Relaxed structures from a DFT study of one Ir atom on free-standing monolayer h-BN with a four-atom hole (one B and its three neighbours)

They can include metastable forms and reference structures, such as a clean host or a free molecule. Learned potentials proposed many of the starting structures, and made any amorphous part.

A slab (B35IrN33, net moment 3 μB), relaxed in r2SCAN+rVV10:
69
Lattice="14.9964 0 0 -7.4982 12.9873 0 0 0 14" pbc="T T F"
N 7.497 9.937 6.759
B 7.497 8.534 6.886
N 6.236 7.872 6.993
N 8.758 7.872 6.994
B 6.378 10.787 7.02
B 8.616 10.788 7.02
N 4.981 5.746 7.148
N 7.497 5.729 7.102
B 6.237 6.443 7.082
B 8.757 6.443 7.083
N -3.767 7.954 7.14
N 3.764 7.954 7.138
B 5.028 8.662 7.073
B 9.966 8.661 7.074
N -5.078 10.121 7.116
N 5.076 10.121 7.115
B 2.285 0.013 7.219
B 4.909 0.007 7.237
B 7.497 0.003 7.241
B 10.085 0.007 7.237
B 12.709 0.014 7.219
N 4.93 1.447 7.238
N 7.497 1.441 7.238
N 10.063 1.447 7.239
N 2.353 1.469 7.23
N 12.64 1.47 7.231
B 6.218 2.147 7.228
B 8.776 2.147 7.229
B -1.085 2.201 7.222
B 1.082 2.201 7.221
B 3.663 2.165 7.229
B 11.331 2.166 7.23
N -1.215 3.637 7.212
N 1.213 3.637 7.211
N 3.709 3.604 7.211
N 6.231 3.586 7.199
N 8.763 3.586 7.2
N 11.284 3.605 7.213
B -2.48 4.346 7.204
B 2.477 4.346 7.203
B 4.976 4.308 7.188
B 7.497 4.294 7.17
B 10.018 4.308 7.19
B -0.001 4.402 7.207
N 10.013 5.746 7.15
N -2.492 5.794 7.188
N -0.001 5.831 7.201
N 2.49 5.794 7.187
B -3.751 6.504 7.157
B -1.257 6.543 7.195
B 1.255 6.543 7.194
B 3.749 6.504 7.155
N -1.262 7.985 7.197
N 1.259 7.985 7.196
B -2.526 8.697 7.182
B -0.001 8.703 7.206
B 2.524 8.697 7.18
N -2.55 10.143 7.203
N -0.001 10.145 7.219
N 2.548 10.143 7.202
B -3.832 10.854 7.191
B -1.279 10.853 7.223
B 1.277 10.853 7.223
B 3.83 10.854 7.19
N -3.89 12.303 7.224
N -1.293 12.292 7.239
N 1.29 12.292 7.238
N 3.888 12.303 7.223
Ir 7.495 12.594 7.2

A slab (B35IrN33, net moment 3 μB), relaxed in r2SCAN+rVV10:
69
Lattice="14.9964 0 0 -7.4982 12.9873 0 0 0 14" pbc="T T F"
B 2.288 0.011 6.983
B 4.911 0.004 6.982
B 7.497 0 6.982
B 10.083 0.004 6.982
B 12.706 0.011 6.983
N 4.932 1.443 6.984
N 7.497 1.437 6.983
N 10.062 1.443 6.983
N 2.357 1.466 6.985
N 12.636 1.466 6.985
B 6.219 2.142 6.985
B 8.775 2.142 6.985
B -1.087 2.195 6.987
B 1.084 2.194 6.987
B 3.665 2.161 6.986
B 11.329 2.161 6.985
N -1.216 3.631 6.989
N 1.213 3.63 6.989
N 3.709 3.599 6.989
N 6.231 3.581 6.99
N 8.763 3.581 6.989
N 11.284 3.6 6.988
B -2.479 4.34 6.99
B 2.477 4.34 6.99
B 4.975 4.302 6.991
B 7.497 4.289 6.992
B 10.018 4.302 6.991
B -0.001 4.395 6.99
N 4.979 5.74 6.995
N 7.497 5.725 6.998
N 10.015 5.74 6.994
N -2.491 5.788 6.991
N -0.001 5.825 6.99
N 2.489 5.788 6.991
B 6.236 6.437 7
B 8.758 6.437 6.999
B -3.75 6.499 6.993
B -1.256 6.537 6.99
B 1.254 6.537 6.99
B 3.747 6.499 6.993
N -3.764 7.949 6.993
N 3.762 7.949 6.994
N 6.234 7.866 7.007
N 8.76 7.866 7.005
N -1.261 7.979 6.989
N 1.258 7.979 6.988
B 7.497 8.527 7.012
B -2.524 8.692 6.989
B -0.001 8.698 6.987
B 2.521 8.692 6.989
B 5.026 8.659 7
B 9.968 8.659 6.998
N 7.497 9.928 7.018
N -5.07 10.119 6.994
N -2.546 10.139 6.986
N -0.001 10.14 6.984
N 2.544 10.139 6.986
N 5.067 10.119 6.996
B -1.277 10.849 6.984
B 1.275 10.849 6.984
B 6.368 10.793 7.001
B 8.626 10.793 6.999
B -3.825 10.851 6.987
B 3.822 10.852 6.988
N -3.887 12.3 6.982
N -1.291 12.288 6.982
N 1.289 12.288 6.982
N 3.884 12.3 6.983
Ir 7.496 12.608 6.982

A slab (B35IrN33, net moment 3 μB), relaxed in r2SCAN+rVV10:
69
Lattice="14.9964 0 0 -7.4982 12.9873 0 0 0 14" pbc="T T F"
Ir 14.652 0.194 6.806
N 2.445 1.303 6.777
N 4.972 1.409 6.793
B 1.15 1.971 6.788
B 3.703 2.089 6.778
B 6.214 2.155 6.815
N 1.207 3.466 6.782
N 3.714 3.546 6.77
N 6.217 3.602 6.806
B -0.018 4.241 6.813
B 2.457 4.247 6.77
B 4.964 4.311 6.779
B 7.463 4.345 6.833
N 0.007 5.706 6.8
N 2.496 5.721 6.768
N 4.993 5.771 6.77
N 7.483 5.795 6.805
B -3.745 6.486 6.843
B -1.234 6.45 6.819
B 1.257 6.452 6.781
B 3.747 6.49 6.766
B 6.243 6.526 6.779
B 8.735 6.521 6.814
N -3.731 7.931 6.812
N -1.218 7.901 6.803
N 1.283 7.913 6.784
N 3.788 7.958 6.769
N 6.281 7.991 6.77
N 8.76 7.969 6.792
B -2.465 8.626 6.805
B 0.034 8.634 6.795
B -4.979 8.666 6.798
B 2.535 8.666 6.782
B 5.045 8.729 6.77
B 7.537 8.729 6.778
N -4.961 10.116 6.791
N -2.453 10.07 6.799
N 0.042 10.084 6.804
N 2.556 10.121 6.8
N 5.096 10.202 6.782
N 7.588 10.211 6.777
B -3.691 10.784 6.794
B -1.209 10.802 6.806
B 1.291 10.824 6.82
B -6.139 10.946 6.783
B 3.812 10.876 6.813
B 6.362 10.998 6.788
N -3.747 12.219 6.791
N -1.24 12.246 6.813
B -5.056 12.823 6.784
B -2.501 12.959 6.799
B 0.005 12.981 6.844
B 10.011 0.023 6.925
N 7.463 1.44 6.851
B 8.694 2.179 6.916
N -1.276 3.528 6.884
N 8.706 3.627 6.897
B 12.48 4.299 6.924
B 9.954 4.361 6.915
N -2.497 5.747 6.859
N 9.979 5.798 6.85
N 1.268 12.269 6.861
N 3.8 12.321 6.885
B 12.527 0.128 6.979
N 9.931 1.464 7.002
B 13.647 2.067 6.978
N 11.192 3.647 7.001
B 11.135 2.224 7.108
N 12.35 1.523 7.234

A slab (B35N33), relaxed in r2SCAN+rVV10:
68
Lattice="14.9964 0 0 -7.4982 12.9873 0 0 0 14" pbc="T T F"
N 2.263 1.301 0.024
N 12.731 1.301 0.024
N 4.926 1.423 0.03
N 7.497 1.438 0.033
N 10.068 1.423 0.031
B -1.004 2.119 0.019
B 1.001 2.119 0.019
B 3.611 2.079 0.024
B 6.213 2.147 0.028
B 8.781 2.147 0.028
B 11.383 2.079 0.024
N 3.7 3.546 0.016
N 11.294 3.546 0.017
N -1.22 3.566 0.014
N 1.218 3.566 0.014
N 6.234 3.593 0.019
N 8.76 3.593 0.019
B -2.473 4.291 0.013
B -0.001 4.33 0.012
B 2.471 4.291 0.013
B 4.97 4.3 0.015
B 7.497 4.323 0.016
B 10.024 4.3 0.015
N -2.498 5.75 0.011
N 2.496 5.75 0.011
N -0.001 5.767 0.01
N 4.998 5.765 0.011
N 7.497 5.782 0.01
N 9.995 5.765 0.011
B -1.254 6.484 0.013
B 1.252 6.484 0.013
B 3.748 6.488 0.012
B 6.254 6.523 0.01
B 8.74 6.523 0.01
B 11.246 6.488 0.012
N -3.763 7.941 0.016
N -1.254 7.929 0.02
N 1.252 7.929 0.02
N 3.761 7.941 0.016
N 6.271 8 0.012
N 8.723 8 0.012
B -5.014 8.692 0.017
B -2.506 8.651 0.023
B -0.001 8.652 0.024
B 2.503 8.651 0.022
B 5.011 8.692 0.017
B 7.497 8.81 0.014
N -5.015 10.139 0.023
N -2.5 10.094 0.031
N -0.001 10.099 0.032
N 2.497 10.094 0.031
N 5.013 10.139 0.023
N 7.497 10.367 0.018
B -3.744 10.813 0.03
B -1.253 10.821 0.034
B 1.25 10.821 0.034
B 3.741 10.813 0.03
B -6.16 11.05 0.022
B 6.158 11.05 0.022
N -3.796 12.251 0.034
N -1.266 12.265 0.037
N 1.264 12.265 0.037
N 3.794 12.251 0.034
B -5.158 12.786 0.027
B 5.155 12.786 0.027
B -2.542 12.973 0.035
B -0.001 12.981 0.036
B 2.539 12.973 0.035
